Relaxed structures from a DFT study of C on Si's site near the interface of SiO2 on the polar faces of 4H-SiC

They can include metastable forms and reference structures, such as a clean host or a free molecule. Learned potentials proposed many of the starting structures, and made any amorphous part.

A periodic cell (C92H8O63Si119, charge -2), relaxed in r2SCAN:
282
Lattice="11.0972 0 0 -0.4268 11.089 0 -0.8096 0.6209 25.9901" pbc="T T T"
C 4.047 4.65 0.51
C 3.151 7.639 0.627
C 7.945 1.059 0.738
C 4.923 1.647 0.651
C 0.956 5.316 0.734
C 6.141 6.879 0.701
C 8.26 9.044 0.703
C 10.834 0.128 0.767
C 1.871 2.396 0.761
C 9.998 3.069 0.786
C 7.018 3.907 0.783
C 9.166 6.084 0.816
C 0.165 8.304 0.804
C 5.288 9.83 0.78
C 2.302 10.573 0.762
Si 3.612 2.911 1.246
Si 2.736 5.868 1.187
Si 5.725 5.147 1.312
Si 4.859 8.101 1.342
Si 7.016 10.339 1.281
Si 1.444 0.676 1.389
Si 6.586 2.194 1.366
Si 0.591 3.594 1.396
Si 8.721 4.337 1.406
Si -0.243 6.601 1.448
Si 7.837 7.338 1.364
Si 1.876 8.829 1.357
Si 9.966 9.514 1.391
Si 4.02 11.056 1.373
Si 9.614 1.383 1.506
C 2.731 5.86 3.131
C 6.586 2.173 3.245
C 3.608 2.913 3.162
C 5.714 5.131 3.2
C 7.854 7.34 3.232
C 4.855 8.088 3.212
C 1.884 8.814 3.238
C 7.018 10.335 3.187
C 4.02 11.051 3.243
C 1.453 0.681 3.26
C 9.584 1.409 3.335
C 0.604 3.624 3.265
C 8.721 4.378 3.268
C -0.244 6.588 3.292
C 9.98 9.537 3.262
Si 2.328 4.141 3.832
Si 4.431 6.358 3.84
Si 6.568 8.593 3.848
Si 6.158 0.45 3.875
Si 3.17 1.193 3.866
Si 0.195 1.908 3.93
Si 8.29 2.663 3.923
Si 5.298 3.407 3.857
Si 10.429 4.862 3.912
Si 7.426 5.62 3.882
Si 1.469 7.081 3.881
Si 9.555 7.818 3.913
Si 3.586 9.32 3.878
Si 0.599 10.038 3.893
Si 8.708 10.769 3.913
C 5.305 3.401 5.746
C 2.337 4.136 5.729
C 4.434 6.359 5.733
C 6.56 8.596 5.716
C 6.156 0.448 5.758
C 3.17 1.187 5.759
C 0.191 1.903 5.791
C 8.299 2.672 5.804
C 10.438 4.859 5.776
C 7.433 5.625 5.757
C 1.456 7.073 5.777
C 9.554 7.819 5.776
C 3.578 9.319 5.762
C 0.601 10.038 5.776
C 8.707 10.776 5.783
Si 1.468 0.675 6.411
Si 9.572 1.415 6.414
Si 6.587 2.172 6.396
Si 3.607 2.907 6.394
Si 0.64 3.631 6.39
Si 8.732 4.423 6.442
Si 5.727 5.136 6.377
Si 2.743 5.851 6.41
Si -0.275 6.581 6.434
Si 7.837 7.356 6.442
Si 4.867 8.088 6.383
Si 1.875 8.798 6.407
Si 9.986 9.535 6.414
Si 6.995 10.294 6.407
Si 4.024 11.04 6.395
C 0.687 3.589 8.242
C 5.721 5.139 8.246
C 7.736 7.452 8.217
C 1.478 0.66 8.295
C 9.592 1.41 8.275
C 6.612 2.19 8.27
C 3.628 2.89 8.287
C 8.852 4.471 8.322
C 2.738 5.825 8.294
C -0.315 6.494 8.307
C 4.822 8.085 8.267
C 1.849 8.771 8.289
C 9.986 9.543 8.284
C 6.993 10.34 8.288
C 4.022 11.036 8.287
Si 7.053 3.951 8.838
Si 7.885 0.953 8.91
Si 4.905 1.674 8.934
Si 1.928 2.388 8.916
Si 10.082 3.163 8.873
Si 4.038 4.624 8.913
Si 0.97 5.304 8.937
Si 6.17 6.878 8.851
Si 3.151 7.552 8.909
Si 0.114 8.246 8.898
Si 8.255 9.035 8.864
Si 5.3 9.792 8.905
Si 2.313 10.504 8.912
Si -0.675 11.261 8.905
C 9.725 5.594 9.055
C 9.281 5.998 10.487
C 10.083 3.055 10.732
C 7.005 3.853 10.693
C 7.888 0.923 10.826
C 1.927 2.39 10.832
C 4.058 4.6 10.828
C 1.091 5.313 10.838
C 6.164 6.824 10.759
C 3.191 7.556 10.822
C 0.186 8.27 10.794
C 8.303 9.051 10.769
C 5.314 9.779 10.817
C 2.331 10.508 10.805
C -0.655 11.254 10.803
C 4.894 1.644 10.867
Si 8.774 4.324 11.084
Si 7.934 7.256 11.219
Si 1.48 0.661 11.406
Si 9.603 1.404 11.447
Si 6.622 2.167 11.436
Si 5.79 5.096 11.373
Si -0.234 6.512 11.377
Si 4.912 8.047 11.437
Si 1.892 8.779 11.407
Si 10.013 9.523 11.379
Si 7.032 10.268 11.415
Si 3.617 2.894 11.49
Si 0.622 3.604 11.458
Si 2.783 5.828 11.451
Si 4.03 10.988 11.463
C 8.759 4.332 12.815
C 7.935 7.248 13.198
C 1.487 0.663 13.275
C 5.829 5.074 13.27
C -0.269 6.513 13.29
C 1.887 8.782 13.295
C 10.025 9.546 13.262
C 7.032 10.268 13.315
C 9.594 1.438 13.442
C 6.632 2.168 13.383
C 0.582 3.609 13.427
C 2.801 5.846 13.372
C 4.931 8.042 13.393
C 4.03 10.97 13.397
C 3.598 2.909 13.467
Si 10.21 4.781 13.848
Si 7.655 5.439 13.766
Si 9.606 7.793 13.809
Si 6.183 0.414 13.947
Si 8.368 2.874 13.872
Si 4.569 6.29 13.916
Si 1.43 7.056 13.889
Si 6.689 8.498 13.902
Si 0.625 10.027 13.882
Si 8.738 10.762 13.92
Si 3.176 1.135 13.957
Si 0.233 1.861 13.995
Si 5.364 3.405 13.954
Si 2.264 4.181 14.041
Si 3.572 9.202 14.015
C 8.73 4.403 15.14
H 1.263 7.129 15.338
O 9.547 7.914 15.453
O 0.682 10.193 15.54
O 6.068 0.417 15.575
O 2.972 1.014 15.598
O 5.518 3.613 15.6
O 4.798 6.16 15.56
O 7.004 8.516 15.552
O 8.734 10.495 15.561
O 0.434 1.641 15.67
O 2.023 4.455 15.675
O 3.344 8.936 15.65
Si 8.492 8.972 16.093
Si 1.544 0.53 16.212
H 8.708 4.447 16.226
Si 5.201 4.908 16.511
Si 6.222 0.734 17.127
H 10.397 1.696 17.079
Si 2.421 5.121 17.097
O 2.453 6.738 17.106
Si 3.088 8.234 17.097
O 7.442 1.776 17.317
O 3.905 4.57 17.43
O 4.884 1.438 17.741
O 6.294 5.272 17.65
O 8.751 8.927 17.67
O 4.544 8.167 17.793
O 1.24 11.495 17.823
O 6.082 10.397 17.865
O 10.013 1.507 17.95
O 2.1 9.089 18.065
O 1.521 4.578 18.335
Si 8.607 2.137 18.375
O 8.734 3.757 18.519
Si 5.585 9.056 18.631
O 8.959 6.465 18.694
Si 8.396 7.973 18.914
Si 1.491 10.316 18.928
O 6.785 8.053 19.043
Si 4.567 2.204 19.136
Si 5.892 5.025 19.237
O 3.007 2.597 19.293
O 5.507 3.467 19.407
Si 8.708 5.062 19.478
O 0.076 10.017 19.645
Si 1.895 3.702 19.657
H 4.842 5.916 19.722
O 8.156 1.445 19.772
O 4.87 9.543 19.986
O 7.233 5.218 20.13
O 0.538 2.992 20.195
O 9.059 8.582 20.246
O 2.518 10.656 20.161
O 4.981 1.152 20.285
O 9.805 4.858 20.641
Si 4.069 10.755 20.668
Si 10.094 9.686 20.801
O 2.437 4.65 20.888
Si 8.664 1.159 21.273
Si -0.51 3.593 21.292
O 9.244 10.973 21.296
O 9.53 2.461 21.719
O 1.04 6.692 21.754
O -0.236 9.02 22.063
O 7.344 0.936 22.205
Si 1.649 5.247 22.184
O 4.522 10.668 22.222
O 0.411 4.209 22.496
Si 0.187 7.636 22.761
Si 5.614 11.536 23.071
O 9.954 6.801 23.202
O 2.523 5.515 23.515
O 5.2 1.586 23.815
O 1.138 7.923 24.04
O 8.825 4.473 24.096
O 4.103 3.715 24.23
O 9.744 2.047 24.32
O 5.063 6.011 24.309
O 3.92 8.2 24.27
O 6.657 8.27 24.278
O 2.359 10.127 24.331
O 8.695 10.395 24.333
O 6.153 10.675 24.309
O -0.015 11.265 24.334
O 2.616 1.594 24.37
Si 9.575 5.891 24.482
Si 3.669 5.189 24.627
Si 4.068 2.218 24.763
Si 5.304 7.531 24.833
Si 2.426 8.575 24.778
Si 7.304 9.688 24.85
Si 1.484 11.335 24.917
Si 9.617 11.644 24.901
Si 8.782 3.14 25.057
O 7.423 2.168 25.324
O -0.107 5.69 25.287
O 8.525 6.775 25.351
H 0.979 3.03 25.657
H 6.242 4.514 25.679
H -0.665 8.879 25.699
H 4.444 10.463 25.679

A periodic cell (C92H8O63Si119, charge -2), relaxed in r2SCAN:
282
Lattice="11.0972 0 0 -0.4268 11.089 0 -0.8096 0.6209 25.9901" pbc="T T T"
C 4.078 4.64 0.503
C 4.952 1.64 0.65
C 3.187 7.633 0.626
C 7.977 1.046 0.745
C 0.989 5.307 0.728
C 6.175 6.868 0.701
C 8.29 9.035 0.704
C 10.864 0.12 0.768
C 1.901 2.39 0.76
C 10.03 3.059 0.787
C 7.052 3.895 0.78
C 9.2 6.073 0.817
C 0.198 8.297 0.8
C 5.322 9.822 0.786
C 2.334 10.57 0.758
Si 3.641 2.903 1.244
Si 2.771 5.858 1.18
Si 5.757 5.134 1.306
Si 4.896 8.092 1.345
Si 1.911 8.827 1.35
Si 7.049 10.325 1.293
Si 1.475 0.67 1.39
Si 6.617 2.182 1.363
Si 0.622 3.587 1.396
Si 8.754 4.326 1.405
Si -0.208 6.593 1.442
Si 7.871 7.327 1.365
Si 9.999 9.506 1.39
Si 4.052 11.049 1.373
Si 9.646 1.375 1.511
C 2.771 5.847 3.116
C 6.617 2.157 3.243
C 3.637 2.903 3.161
C 5.747 5.116 3.195
C 7.897 7.324 3.237
C 4.901 8.078 3.219
C 1.926 8.816 3.224
C 7.052 10.313 3.204
C 4.055 11.043 3.243
C 1.484 0.676 3.261
C 9.615 1.4 3.34
C 0.633 3.619 3.264
C 8.756 4.366 3.267
C -0.2 6.581 3.283
C 10.016 9.528 3.261
Si 2.357 4.134 3.831
Si 4.467 6.347 3.833
Si 6.192 0.435 3.88
Si 3.201 1.183 3.867
Si 0.225 1.905 3.934
Si 8.317 2.654 3.924
Si 5.327 3.39 3.854
Si 10.463 4.861 3.917
Si 7.459 5.602 3.874
Si 1.52 7.081 3.859
Si 9.606 7.807 3.911
Si 6.617 8.566 3.868
Si 3.628 9.311 3.877
Si 0.637 10.031 3.89
Si 8.744 10.759 3.917
C 5.325 3.377 5.741
C 2.357 4.131 5.732
C 7.454 5.601 5.749
C 4.472 6.347 5.72
C 1.524 7.083 5.724
C 6.194 0.421 5.764
C 3.199 1.175 5.761
C 0.214 1.907 5.798
C 8.314 2.666 5.805
C 10.459 4.871 5.779
C 9.612 7.809 5.774
C 6.624 8.552 5.767
C 3.636 9.308 5.759
C 0.639 10.035 5.774
C 8.741 10.769 5.788
Si 1.492 0.673 6.41
Si 9.588 1.418 6.406
Si 6.602 2.149 6.406
Si 3.624 2.898 6.394
Si 0.645 3.647 6.394
Si 8.75 4.417 6.442
Si 5.735 5.111 6.368
Si 2.779 5.857 6.389
Si -0.188 6.593 6.45
Si 7.915 7.304 6.424
Si 4.909 8.06 6.399
Si 1.931 8.798 6.397
Si 10.024 9.53 6.412
Si 7.038 10.269 6.416
Si 4.057 11.027 6.401
C 5.69 5.086 8.221
C -0.065 6.635 8.226
C 1.483 0.682 8.293
C 9.572 1.443 8.271
C 6.586 2.133 8.278
C 3.613 2.878 8.288
C 0.653 3.647 8.259
C 8.683 4.512 8.321
C 2.792 5.835 8.277
C 7.915 7.213 8.295
C 4.906 8.043 8.28
C 1.94 8.833 8.277
C 10.027 9.551 8.282
C 7.04 10.247 8.298
C 4.054 11.026 8.292
Si 7.876 0.915 8.915
Si 4.892 1.655 8.937
Si 1.902 2.415 8.918
Si 10.022 3.207 8.851
Si 6.99 3.92 8.859
Si 4.032 4.606 8.902
Si 1.048 5.397 8.87
Si 6.229 6.746 8.913
Si 3.2 7.567 8.9
Si 0.216 8.278 8.861
Si 8.334 8.969 8.898
Si 5.321 9.759 8.916
Si 2.345 10.532 8.908
Si -0.668 11.284 8.903
C 8.409 5.916 9.055
C 8.995 6.067 10.486
C 10.033 3.104 10.716
C 6.939 3.822 10.709
C 7.867 0.914 10.831
C 1.891 2.408 10.83
C 4.016 4.603 10.822
C 1.038 5.34 10.79
C 6.116 6.822 10.803
C 3.169 7.567 10.818
C 0.177 8.307 10.761
C 8.286 9.025 10.799
C 5.298 9.777 10.828
C 2.314 10.524 10.803
C -0.68 11.276 10.798
C 4.861 1.64 10.873
Si 8.68 4.346 11.084
Si -0.337 6.549 11.221
Si 1.458 0.674 11.402
Si 9.577 1.43 11.437
Si 6.583 2.15 11.449
Si 0.587 3.635 11.434
Si 5.746 5.084 11.393
Si 2.734 5.84 11.431
Si 7.834 7.271 11.369
Si 1.868 8.792 11.398
Si 10.002 9.534 11.375
Si 7.014 10.264 11.428
Si 3.584 2.899 11.488
Si 4.872 8.053 11.455
Si 4.007 10.989 11.47
C 8.712 4.342 12.814
C -0.337 6.529 13.203
C 1.458 0.674 13.27
C 5.787 5.074 13.286
C 7.872 7.263 13.278
C 1.853 8.791 13.287
C 9.997 9.557 13.257
C 7.004 10.271 13.329
C 9.567 1.452 13.431
C 6.601 2.168 13.396
C 0.546 3.628 13.407
C 2.755 5.854 13.352
C 4.891 8.051 13.415
C 4.001 10.973 13.404
C 3.563 2.915 13.464
Si 10.173 4.803 13.816
Si 7.612 5.436 13.795
Si 1.365 7.057 13.837
Si 9.572 7.805 13.808
Si 8.34 2.881 13.873
Si 4.522 6.295 13.919
Si 0.595 10.038 13.877
Si 8.714 10.774 13.919
Si 6.153 0.418 13.958
Si 3.146 1.143 13.956
Si 0.206 1.877 13.984
Si 5.326 3.405 13.964
Si 2.227 4.191 14.03
Si 6.639 8.518 13.955
Si 3.529 9.208 14.022
C 8.706 4.412 15.14
H 1.173 7.102 15.289
O 9.529 7.932 15.454
O 0.652 10.206 15.535
O 6.045 0.415 15.585
O 2.945 1.024 15.597
O 5.478 3.611 15.61
O 4.751 6.16 15.563
O 6.975 8.553 15.599
O 8.724 10.511 15.561
O 0.411 1.658 15.66
O 1.996 4.46 15.665
O 3.299 8.947 15.655
Si 8.482 8.992 16.105
Si 1.516 0.541 16.209
H 8.694 4.457 16.226
Si 5.163 4.911 16.516
Si 6.201 0.742 17.136
H 10.378 1.725 17.059
Si 2.385 5.129 17.088
O 2.409 6.747 17.09
Si 3.057 8.239 17.099
O 7.423 1.782 17.326
O 3.867 4.582 17.436
O 6.261 5.277 17.65
O 4.864 1.453 17.74
O 8.751 8.943 17.681
O 4.519 8.169 17.787
O 1.216 11.5 17.819
O 10.002 1.53 17.933
O 6.055 10.408 17.88
O 2.079 9.093 18.077
O 1.488 4.582 18.329
Si 8.595 2.147 18.374
O 8.714 3.769 18.524
Si 5.559 9.058 18.629
O 8.941 6.478 18.704
Si 8.381 7.988 18.921
Si 1.472 10.326 18.93
O 6.768 8.064 19.037
Si 4.544 2.211 19.137
Si 5.868 5.035 19.24
O 2.981 2.595 19.287
O 5.475 3.479 19.415
Si 8.688 5.073 19.484
Si 1.874 3.706 19.648
O 0.058 10.023 19.648
H 4.823 5.931 19.725
O 8.165 1.446 19.773
O 4.838 9.537 19.985
O 7.211 5.227 20.13
O 0.517 3.002 20.194
O 2.499 10.671 20.163
O 4.967 1.155 20.28
O 9.037 8.595 20.258
O 9.784 4.868 20.65
Si 4.054 10.759 20.667
Si 10.086 9.689 20.81
O 2.431 4.649 20.877
Si 8.667 1.164 21.276
Si -0.523 3.606 21.296
O 9.25 10.983 21.311
O 9.521 2.473 21.727
O 1.059 6.698 21.755
O -0.233 9.018 22.063
O 7.345 0.934 22.201
Si 1.658 5.247 22.18
O 4.52 10.671 22.218
O 0.41 4.221 22.493
Si 0.205 7.639 22.763
Si 5.623 11.523 23.069
O 9.977 6.797 23.206
O 2.544 5.503 23.507
O 5.224 1.573 23.828
O 1.165 7.928 24.037
O 8.851 4.461 24.098
O 4.131 3.707 24.223
O 9.781 2.041 24.32
O 5.088 6.003 24.303
O 3.952 8.195 24.268
O 6.69 8.256 24.28
O 2.395 10.126 24.332
O 8.717 10.392 24.334
O 6.171 10.653 24.297
O 0.013 11.249 24.335
O 2.637 1.593 24.367
Si 9.603 5.88 24.482
Si 3.694 5.181 24.618
Si 4.09 2.213 24.764
Si 5.334 7.522 24.831
Si 2.458 8.573 24.776
Si 7.328 9.68 24.848
Si 1.513 11.331 24.915
Si 9.646 11.636 24.902
Si 8.815 3.128 25.059
O 7.463 2.143 25.329
O -0.076 5.677 25.282
O 8.554 6.763 25.352
H 1.007 3.023 25.656
H 6.276 4.501 25.676
H -0.635 8.876 25.695
H 4.483 10.457 25.684

A periodic cell (C92H8O63Si119, charge -1, net moment 1 μB), relaxed in r2SCAN:
282
Lattice="11.0972 0 0 -0.4268 11.089 0 -0.8096 0.6209 25.9901" pbc="T T T"
C 4.073 4.638 0.504
C 3.183 7.631 0.628
C 7.972 1.044 0.747
C 4.947 1.639 0.652
C 0.984 5.306 0.73
C 6.17 6.867 0.703
C 8.286 9.033 0.706
C 10.86 0.118 0.77
C 1.896 2.389 0.762
C 10.024 3.057 0.79
C 7.046 3.894 0.782
C 9.195 6.072 0.818
C 0.194 8.295 0.803
C 5.317 9.821 0.788
C 2.33 10.568 0.759
Si 3.637 2.902 1.241
Si 2.766 5.857 1.176
Si 5.751 5.133 1.301
Si 4.891 8.09 1.342
Si 1.906 8.825 1.347
Si 7.045 10.323 1.288
Si 1.47 0.668 1.386
Si 6.611 2.18 1.362
Si 0.616 3.586 1.393
Si 8.75 4.324 1.402
Si -0.213 6.591 1.442
Si 7.866 7.325 1.362
Si 9.994 9.504 1.388
Si 4.047 11.048 1.369
Si 9.642 1.373 1.509
C 2.766 5.847 3.12
C 6.611 2.157 3.247
C 3.632 2.903 3.164
C 5.742 5.114 3.197
C 7.892 7.322 3.239
C 4.896 8.076 3.224
C 1.92 8.814 3.227
C 7.048 10.311 3.205
C 4.05 11.042 3.244
C 1.479 0.675 3.262
C 9.61 1.399 3.342
C 0.628 3.617 3.267
C 8.75 4.365 3.269
C -0.206 6.579 3.289
C 10.011 9.526 3.265
Si 2.351 4.132 3.827
Si 4.461 6.344 3.829
Si 6.186 0.432 3.874
Si 3.196 1.182 3.862
Si 0.221 1.904 3.93
Si 8.313 2.652 3.917
Si 5.321 3.39 3.851
Si 10.457 4.858 3.912
Si 7.452 5.599 3.866
Si 1.514 7.08 3.856
Si 9.598 7.805 3.909
Si 6.614 8.565 3.863
Si 3.622 9.311 3.871
Si 0.631 10.03 3.887
Si 8.74 10.758 3.913
C 5.321 3.38 5.746
C 2.352 4.131 5.734
C 7.447 5.598 5.748
C 4.468 6.344 5.725
C 1.517 7.082 5.729
C 6.189 0.418 5.762
C 3.195 1.175 5.761
C 0.21 1.906 5.798
C 8.311 2.666 5.807
C 10.453 4.868 5.783
C 9.602 7.807 5.783
C 6.621 8.548 5.772
C 3.628 9.309 5.758
C 0.633 10.034 5.775
C 8.736 10.768 5.788
Si 1.488 0.672 6.407
Si 9.587 1.415 6.401
Si 6.598 2.144 6.391
Si 3.617 2.897 6.391
Si 0.643 3.643 6.39
Si 8.743 4.416 6.428
Si 5.734 5.111 6.368
Si 2.772 5.855 6.386
Si -0.191 6.591 6.437
Si 7.907 7.294 6.419
Si 4.9 8.064 6.38
Si 1.924 8.799 6.393
Si 10.02 9.532 6.408
Si 7.035 10.269 6.41
Si 4.051 11.029 6.395
C 5.71 5.098 8.243
C -0.088 6.627 8.229
C 1.48 0.68 8.293
C 9.57 1.443 8.269
C 6.588 2.123 8.268
C 3.611 2.883 8.287
C 0.647 3.647 8.259
C 8.688 4.536 8.331
C 2.788 5.837 8.277
C 7.919 7.174 8.323
C 4.894 8.061 8.268
C 1.933 8.829 8.276
C 10.018 9.545 8.282
C 7.037 10.243 8.296
C 4.05 11.028 8.29
Si 7.881 0.909 8.918
Si 4.884 1.655 8.94
Si 1.9 2.413 8.922
Si 10.029 3.194 8.862
Si 6.976 3.871 8.851
Si 4.029 4.607 8.913
Si 1.047 5.39 8.878
Si 6.155 6.805 8.898
Si 3.186 7.568 8.905
Si 0.212 8.281 8.868
Si 8.331 8.975 8.91
Si 5.317 9.776 8.921
Si 2.34 10.532 8.911
Si -0.669 11.283 8.906
C 8.723 5.995 8.961
C 9.042 6.074 10.475
C 10.038 3.099 10.719
C 6.946 3.83 10.699
C 7.868 0.916 10.829
C 1.893 2.409 10.831
C 4.018 4.604 10.825
C 1.04 5.34 10.796
C 6.123 6.822 10.79
C 3.172 7.568 10.818
C 0.179 8.305 10.766
C 8.287 9.03 10.8
C 5.299 9.779 10.827
C 2.315 10.525 10.803
C -0.679 11.276 10.798
C 4.864 1.643 10.871
Si 8.694 4.346 11.075
Si -0.315 6.552 11.259
Si 1.46 0.675 11.407
Si 9.579 1.427 11.445
Si 0.591 3.632 11.444
Si 5.745 5.085 11.395
Si 2.738 5.842 11.441
Si 7.846 7.276 11.354
Si 1.872 8.795 11.405
Si 10.005 9.537 11.383
Si 7.013 10.269 11.434
Si 6.586 2.153 11.451
Si 3.585 2.899 11.496
Si 4.875 8.056 11.46
Si 4.007 10.992 11.476
C 8.716 4.355 12.803
C -0.331 6.531 13.21
C 1.461 0.677 13.27
C 5.791 5.077 13.28
C 7.88 7.263 13.26
C 1.857 8.793 13.289
C 10 9.56 13.258
C 7.006 10.275 13.327
C 9.569 1.455 13.431
C 6.604 2.173 13.389
C 0.548 3.63 13.408
C 2.758 5.856 13.355
C 4.897 8.052 13.408
C 4.004 10.976 13.403
C 3.566 2.917 13.465
Si 10.176 4.804 13.819
Si 7.615 5.44 13.79
Si 1.373 7.061 13.849
Si 9.575 7.809 13.81
Si 8.342 2.887 13.866
Si 4.527 6.297 13.922
Si 6.645 8.519 13.949
Si 0.599 10.041 13.883
Si 8.715 10.776 13.924
Si 6.155 0.422 13.961
Si 3.148 1.144 13.961
Si 0.209 1.877 13.99
Si 5.329 3.408 13.966
Si 2.229 4.193 14.038
Si 3.534 9.21 14.027
C 8.706 4.415 15.131
H 1.171 7.106 15.297
O 9.528 7.929 15.45
O 0.655 10.209 15.536
O 6.048 0.424 15.583
O 2.946 1.024 15.598
O 5.488 3.618 15.605
O 4.764 6.163 15.559
O 6.98 8.545 15.587
O 8.723 10.508 15.56
O 0.414 1.659 15.659
O 1.99 4.464 15.665
O 3.306 8.944 15.652
Si 8.482 8.99 16.109
Si 1.518 0.543 16.217
H 8.691 4.453 16.217
Si 5.169 4.914 16.52
Si 6.207 0.74 17.14
H 10.383 1.733 17.077
Si 2.385 5.13 17.093
O 2.413 6.748 17.081
Si 3.061 8.24 17.103
O 7.429 1.78 17.322
O 3.869 4.58 17.426
O 6.266 5.28 17.65
O 4.868 1.446 17.743
O 8.752 8.938 17.681
O 4.523 8.169 17.786
O 1.217 11.502 17.823
O 10.002 1.522 17.944
O 6.065 10.399 17.866
O 2.079 9.097 18.07
O 1.491 4.583 18.331
Si 8.595 2.147 18.379
O 8.717 3.768 18.516
Si 5.565 9.057 18.629
O 8.946 6.475 18.699
Si 8.384 7.983 18.924
Si 1.473 10.325 18.934
O 6.772 8.06 19.035
Si 4.548 2.209 19.14
Si 5.874 5.034 19.243
O 2.986 2.598 19.282
O 5.483 3.477 19.405
Si 8.694 5.07 19.481
O 0.059 10.021 19.648
Si 1.877 3.704 19.652
H 4.826 5.928 19.725
O 8.157 1.45 19.776
O 4.846 9.543 19.981
O 7.218 5.225 20.13
O 0.522 2.998 20.195
O 2.503 10.667 20.164
O 4.967 1.158 20.287
O 9.04 8.591 20.258
O 9.79 4.864 20.645
Si 4.056 10.76 20.669
Si 10.086 9.689 20.811
O 2.432 4.649 20.878
Si 8.665 1.164 21.277
Si -0.52 3.602 21.296
O 9.247 10.981 21.309
O 9.522 2.47 21.729
O 1.058 6.699 21.757
O -0.234 9.02 22.066
O 7.345 0.932 22.206
Si 1.655 5.247 22.18
O 4.52 10.667 22.22
O 0.409 4.22 22.495
Si 0.202 7.64 22.762
Si 5.622 11.521 23.07
O 9.975 6.798 23.207
O 2.54 5.503 23.51
O 5.222 1.569 23.832
O 1.158 7.928 24.042
O 8.844 4.463 24.104
O 4.13 3.706 24.227
O 9.775 2.04 24.323
O 5.086 6 24.309
O 3.948 8.193 24.271
O 6.688 8.252 24.284
O 2.395 10.126 24.336
O 8.715 10.387 24.338
O 6.167 10.652 24.303
O 0.009 11.247 24.338
O 2.631 1.594 24.371
Si 9.6 5.881 24.481
Si 3.69 5.179 24.615
Si 4.087 2.211 24.761
Si 5.331 7.52 24.829
Si 2.454 8.571 24.773
Si 7.325 9.677 24.846
Si 1.509 11.329 24.912
Si 9.642 11.634 24.899
Si 8.808 3.127 25.058
O 7.456 2.143 25.333
O -0.081 5.674 25.287
O 8.555 6.767 25.357
H 1.003 3.023 25.658
H 6.27 4.499 25.678
H -0.639 8.871 25.698
H 4.479 10.453 25.686
